Computed properties of BaSc2S2Se2 (Cccm)

BaSc2S2Se2 was modelled from BaIn2S2Se2 (Cccm; itself a constructed crystal) by replacing In by Sc.

Method
The geometry is from r2SCAN (our DFT code, 500 eV cutoff) under symmetry constraints. Single-point runs followed with the hybrid HSE06 (our DFT code). Values from PBEsol (our DFT code) follow a separate relaxation.

Computing times, on virtual CPUs of a shared AMD EPYC server
Method | k-points | One run
r2SCAN (our DFT code) | 4×4×2 | 59 s on 1 CPU
PBEsol (our DFT code) | 4×4×2 | 32 s on 1 CPU
LAK (VASP) | 4×4×2 | not given
r2SCAN0 (VASP) | 3×3×1 | not given
HSE06 (our DFT code) | 3×3×1 | 62 s on 1 CPU
One run is the wall time to compute the 14-atom cell from scratch, at fixed geometry with those k-points, plus any analysis of its bands, orbitals and charges, which differs between methods.

The formation energy's elemental references include the S8 molecule.

Properties
Band gap (eV): r2SCAN gives 2.62, HSE06 gives 3.30, PBEsol gives 2.06
Formation energy (eV/atom): r2SCAN gives −2.061, PBEsol gives −1.778
Volume per atom (Å³): r2SCAN gives 30.43, PBEsol gives 28.89
Mean static permittivity: r2SCAN gives 9.3, PBEsol gives 10.3
Harmonic-mean electron mass (m_e): r2SCAN gives 0.958, PBEsol gives 0.845

In r2SCAN the gap is indirect; the valence edge is mainly Se p and S p; the conduction edge is mainly Sc d. r2SCAN0 typically makes a semiconductor's gap 0.7 eV too wide. The hybrid r2SCAN0 in the program VASP disagrees on the band gap, giving 4.28 eV. AM05 in the program VASP disagrees on the harmonic-mean electron mass, giving 1.215 m_e.

Stability
At 0 K, r2SCAN finds no imaginary vibration at the zone centre, though PBEsol finds it unstable, with imaginary vibration at the zone centre (down to 37i cm⁻¹).

Structure
Orthorhombic, Cccm (No. 66), with a = 6.808 Å, b = 11.268 Å, c = 11.107 Å
S 8l (0.289, 0.5931, 0)
Se 8k (1/4, 1/4, 0.1706)
Sc 8l (0.006, 0.7275, 0)
Ba 4a (0, 0, 1/4)